Relaxed surfaces of Ba3Lu4O9 (R3)

Miller indices refer to the conventional cell with roughly a = 6.0 Å, c = 24.8 Å. A slab's termination, or an adsorbate's site, needn't be the most stable one. Unless it was free, the lattice is the bulk crystal's, which may come from another functional.

A (01-12) slab (9 Ba, 12 Lu and 27 O atoms), relaxed in r2SCAN with the first 18 atoms held:
48
Lattice="5.9995 0 0 0 8.9824 0 0 0 29.5825" pbc="T T F"
O 0.245 6.47 12.095
O 2.617 3.242 12.694
Ba 0 3.835 12.865
Lu 3 1.101 13.6
O 1.248 8.825 13.713
Lu 0 6.994 14.186
O 4.382 5.553 14.29
O 4.386 8.581 14.297
O 4.63 2.409 14.688
O 1.373 5.39 14.68
Lu 3 3.961 14.795
O 1.752 2.153 15.299
Lu 0 0.878 15.384
Ba 3 7.104 16.109
O 0.365 7.747 16.291
Ba 0 4.422 16.865
O 3.244 4.467 16.889
O 5.617 1.238 17.488
O 5.592 4.968 8.012
Ba 3.109 5.677 8.138
O 4.19 1.866 8.986
Lu 5.885 3.129 9.029
Lu 3.008 0.109 9.496
O 1.545 7.531 9.462
O 1.354 1.673 9.726
O 4.355 7.386 9.732
Lu 0.069 6.064 9.882
O 1.707 4.504 9.95
Lu 2.966 2.921 10.622
O 4.796 4.14 10.578
Ba 0.01 0.091 11.303
O 3.343 0.673 11.502
Ba 2.998 6.429 12.059
Ba 2.992 1.81 17.665
O 4.191 6.907 18.445
Lu 5.975 8.142 18.376
O 1.345 6.553 18.932
Lu 2.948 4.963 18.967
O 1.434 3.467 19.082
O 4.41 3.462 19.5
O 1.551 0.369 19.587
Lu 5.961 1.939 19.768
Lu 3.004 7.762 20.008
O 4.522 0.285 20.067
Ba 5.932 5.155 20.948
O 3.266 5.871 21.001
Ba 2.876 2.384 21.404
O 0.449 2.772 21.667

A (01-12) slab (9 Ba, 12 Lu and 27 O atoms), relaxed in r2SCAN with the first 19 atoms held:
48
Lattice="5.9995 0 0 0 8.9824 0 0 0 29.6073" pbc="T T F"
O 3.365 5.744 12.12
Ba 3 2.419 12.694
O 0.245 2.463 12.718
O 2.617 8.217 13.317
Ba 0 8.81 13.488
Lu 3 6.077 14.223
O 1.248 4.818 14.335
Lu 0 2.987 14.809
O 4.382 1.546 14.913
O 4.386 4.574 14.919
O 1.373 1.383 15.303
O 4.63 7.384 15.31
Lu 3 8.936 15.418
O 1.752 7.129 15.921
Lu 0 5.853 16.006
Ba 3 3.097 16.731
O 0.365 3.74 16.913
Ba 0 0.415 17.488
O 3.244 0.46 17.512
O 3.412 4.213 7.934
Ba 5.813 4.686 8.154
O 5.648 1.058 8.606
Ba 3.092 1.806 8.609
O 4.54 6.611 9.599
Lu 0.004 8.185 9.629
Lu 2.996 5 9.877
O 1.491 6.642 10.027
O 1.31 3.618 10.057
O 4.336 3.338 10.509
O 1.675 0.449 10.644
Lu 0.036 2.011 10.609
O 4.808 0.063 11.179
Lu 3.021 7.814 11.239
Ba 5.979 5.122 11.949
O 5.681 6.315 18.109
Ba 3.032 6.841 18.319
O 4.22 2.854 19.02
Lu 0.065 4.028 18.987
O 1.349 2.443 19.612
Lu 3.023 0.901 19.698
O 1.669 5.278 19.91
O 1.501 8.414 19.916
O 4.684 8.533 20.041
Lu 0.037 6.846 20.118
Lu 3.149 3.835 20.585
O 4.843 5.09 20.617
Ba 5.943 1.288 21.454
O 3.46 1.99 21.589

A (02-27) slab (15 Ba, 20 Lu and 45 O atoms), relaxed in r2SCAN with the first 18 atoms held:
80
Lattice="5.9995 0 0 2.9997 20.5357 0 0 0 25.248" pbc="T T F"
O 7.386 19.437 11.057
O 4.63 1.543 12.094
O 4.382 4.693 12.441
O 2.617 11.552 12.446
Lu 3 20.428 12.413
Ba 5.999 17.578 12.475
O 1.752 1.152 12.628
Lu 3 3.027 12.56
O 1.248 8.009 12.643
Ba 3 14.794 12.584
O 6.244 14.831 12.618
Lu 5.999 6.119 12.676
O 1.373 4.443 12.783
Lu 3 9.259 12.828
Ba 5.999 12.089 12.751
O 3.365 18.161 12.802
O 4.386 7.635 13.154
O 4.63 10.277 14.191
O 1.291 4.224 8.224
O 5.63 14.385 8.281
Ba 5.965 0.144 8.389
Lu 2.984 3.104 8.444
Lu 6.038 6.046 8.426
O 4.136 11.098 8.45
O 2.71 18.27 8.389
O 1.539 7.648 8.548
Lu 3.05 9.108 8.545
Ba 3.109 15.116 8.479
O 3.507 0.822 8.59
O 4.53 7.645 8.569
O 4.42 4.505 8.737
Lu 5.825 12.256 8.724
Ba 6.119 18.134 8.806
O 7.331 10.83 9.135
O 7.891 13.577 10.128
Ba 6.051 8.841 10.32
Lu 2.965 11.695 10.293
O 2.57 2.739 10.418
Ba 3.05 6.146 10.376
Lu 6.095 14.81 10.409
O 4.471 16.342 10.405
O 7.417 16.52 10.358
O 4.302 19.788 10.449
O 6.182 6.109 10.518
O 4.911 12.832 10.575
Lu 3.016 17.937 10.561
Ba 5.997 3.429 10.661
O 3.303 9.402 10.685
Lu 3.02 0.596 10.782
Lu 5.989 8.57 14.474
Ba 2.992 5.705 14.582
O 8.703 20.274 14.564
O 3.128 3.012 14.715
Lu 3.006 11.76 14.681
O 7.077 16.925 14.692
O 6.397 6.423 14.821
O 1.725 9.904 14.807
O 4.59 13.209 14.769
Lu 5.959 14.902 14.809
Ba 3.015 0.298 14.9
Ba 6.031 3.029 14.9
O 7.521 13.303 14.932
Lu 3.062 17.977 14.934
O 4.094 16.062 14.953
O 4.71 18.836 16.098
Ba 5.927 11.61 16.419
O 1.498 1.526 16.591
O 4.565 4.705 16.567
Lu 6.237 17.462 16.56
Lu 0.009 0.025 16.693
O 5.528 8.345 16.671
Ba 2.943 14.587 16.721
O 4.509 1.453 16.771
Lu 3.049 3.076 16.811
Lu 6.039 6.058 16.802
O 3.358 11.47 16.849
O 7.95 18.565 16.838
O 1.676 4.828 16.899
Ba 3.088 9.057 16.866
O 6.359 15.317 16.939

A (10-17) slab (12 Ba, 16 Lu and 36 O atoms), relaxed in r2SCAN with the first 26 atoms held:
64
Lattice="5.9995 0 0 -2.9997 14.6854 0 0 0 27.3011" pbc="T T F"
O 3.365 10.781 11.793
Lu 3 12.908 11.892
Ba 0 2.346 11.999
Lu 3 8.567 12.104
Ba 0 6.381 12.233
O 3.244 6.414 12.194
Lu 3 4.261 12.266
Ba 0 10.473 12.386
O 2.617 2.058 12.545
Lu 0 14.61 12.472
O 1.248 12.764 13.148
O 1.382 8.378 13.537
O -1.613 13.286 13.505
O 4.63 3.842 13.764
O -1.626 8.727 13.776
O 1.752 4.388 14.138
O 3.365 0.385 14.725
Lu 3 2.512 14.825
Ba 3 6.635 14.931
Lu 0 12.857 15.036
O 0.245 10.703 15.126
Lu 0 8.55 15.198
Ba 3 10.671 15.165
Ba 0 0.077 15.318
Lu 0 4.214 15.404
O -0.382 6.347 15.477
Ba 0.769 12.08 7.772
O 1.861 9.65 8.173
O 1.028 14.611 8.209
O 0.079 6.342 8.726
O -0.841 10.514 8.677
Lu 0.161 8.604 9.019
O 0.31 2.132 9.099
Lu -0.014 4.272 9.292
Lu 2.746 14.643 9.359
Ba 2.884 1.7 9.491
Ba 2.969 6.487 9.457
Lu 3.294 10.365 9.535
O 2.658 12.475 9.623
O -1.717 8.443 10.287
O 4.295 4.108 10.45
O 1.311 8.488 10.737
O 1.305 4.434 10.863
O -1.518 14.467 10.923
O 4.717 0.193 11.21
O 1.297 2.284 16.1
O 4.542 2.611 16.277
O 1.781 8.521 16.501
O -1.54 12.78 16.641
O 1.429 12.993 16.729
O -1.2 8.727 17.064
O 0.357 4.581 17.738
Ba 2.791 0.759 17.76
Lu -0.206 6.747 17.766
Ba 0.079 10.681 17.869
Lu -0.413 2.562 18.058
Lu 2.971 12.89 18.054
O 0.162 0.385 18.278
Lu 2.872 8.5 18.267
O 2.804 10.789 18.524
O 3.913 6.612 18.593
O 3.794 2.654 19.083
O 1.22 7.444 19.117
Ba 2.492 4.894 19.382

A (11-26) slab (15 Ba, 20 Lu and 45 O atoms), relaxed in r2SCAN with the first 28 atoms held:
80
Lattice="10.3914 0 0 3.4638 10.2313 0 0 0 27.5173" pbc="T T F"
O 8.589 2.771 11.586
Lu 8.66 7.577 11.834
O 2.812 5.722 12.197
O 7.584 5.727 12.19
Ba 3.464 3.044 12.256
Ba 12.123 8.259 12.328
Lu 6.928 3.741 12.76
O 7.008 8.583 13.013
O 6.428 1.592 13.216
O 0.57 1.52 13.315
Lu 5.196 9.703 13.372
Ba 10.391 4.732 13.478
O 5.191 4.63 13.705
O 9.802 8.065 13.728
Lu 8.66 10.093 13.655
O 3.973 7.984 13.84
O 3.393 1.012 14.016
Lu 3.464 5.818 14.263
O 2.389 3.968 14.62
O 8.008 3.963 14.626
Ba 8.66 1.285 14.685
Ba 6.928 6.5 14.758
Lu 1.732 1.982 15.19
O 12.203 6.824 15.443
O 4.696 10.064 15.646
O 9.23 9.992 15.745
Lu 10.391 7.944 15.802
Ba 5.196 2.973 15.908
Lu 6.73 6.995 8.006
O 3.514 1.964 8.387
O 11.06 4.835 8.504
O 6.383 5.083 8.49
O 5.342 8.244 8.719
Lu 1.729 3.002 8.81
Lu 5.177 3.199 8.914
O 6.235 1.201 9.027
Ba 10.503 8.808 9.025
O 0.549 1.234 9.082
O 8.142 7.551 9.362
Lu 3.664 9.382 9.49
O 3.497 4.425 9.601
Ba 8.85 4.665 9.748
O 12.761 7.676 9.691
Ba 7.059 10.152 9.757
Lu 12.186 5.654 10.17
O 8.768 0.066 10.649
O 5.785 3.239 10.94
O 1.159 3.373 10.888
Lu 6.977 1.265 10.992
Ba 5.088 6.21 11.016
O 10.39 6.477 11.188
Lu 10.364 1.618 11.256
O 4.643 9.78 11.286
O 9.252 9.664 11.373
O 10.402 2.944 16.1
O 4.579 6.32 16.122
Lu 3.433 8.34 16.066
O 9.14 6.208 16.269
O 12 9.458 16.446
Lu 8.592 3.997 16.65
O 2.849 2.404 17.037
O 7.692 2.092 17.054
Ba 12.019 4.84 17.186
O 6.753 4.807 17.598
Lu 6.838 0.207 17.679
Ba 6.533 9.688 17.831
Lu 5.121 6.186 18.143
Ba 10.369 1.246 18.217
O 10.065 8.134 18.161
O 3.926 8.154 18.167
Lu 8.667 6.499 18.329
O 5.277 1.474 18.609
O 9.433 4.516 18.692
O 6.839 7.384 18.725
O 3.757 4.697 18.946
Lu 3.521 2.54 18.988
O 8.209 0.44 19.39
O 2.091 1.18 19.53
Ba 7.248 2.989 19.516
Ba 12.261 8.325 19.543
